Relaxed crystal structures

Cu2WS4 (P-42m), relaxed in r2SCAN:
{"group": "P-42m", "cell": {"a": 5.417, "c": 5.436}, "sites": [["W", "1a", 0, 0, 0], ["Cu", "2e", 0.5, 0, 0], ["S", "4n", 0.2379, 0.2379, 0.2372]]}

ZnIr2S4 (Pnma), relaxed in r2SCAN:
{"group": "Pnma", "cell": {"a": 12.078, "b": 6.973, "c": 5.725}, "sites": [["Zn", "4c", 0.0964, 0.25, 0.4495], ["Ir", "4a", 0, 0, 0], ["Ir", "4c", 0.2684, 0.25, 0.0039], ["S", "4c", 0.0963, 0.25, 0.8309], ["S", "4c", 0.4319, 0.25, 0.2464], ["S", "8d", 0.1676, 0.9992, 0.2428]]}

ZnIr2S4 (C2/m), relaxed in r2SCAN:
{"group": "I2/m", "cell": {"a": 6.277, "b": 3.642, "c": 10.594, "beta": 89.1}, "sites": [["Zn", "2a", 0, 0, 0], ["Ir", "4i", 0.994, 0, 0.2535], ["S", "4i", 0.3305, 0, 0.3599], ["S", "4i", 0.3315, 0, 0.8608]]}
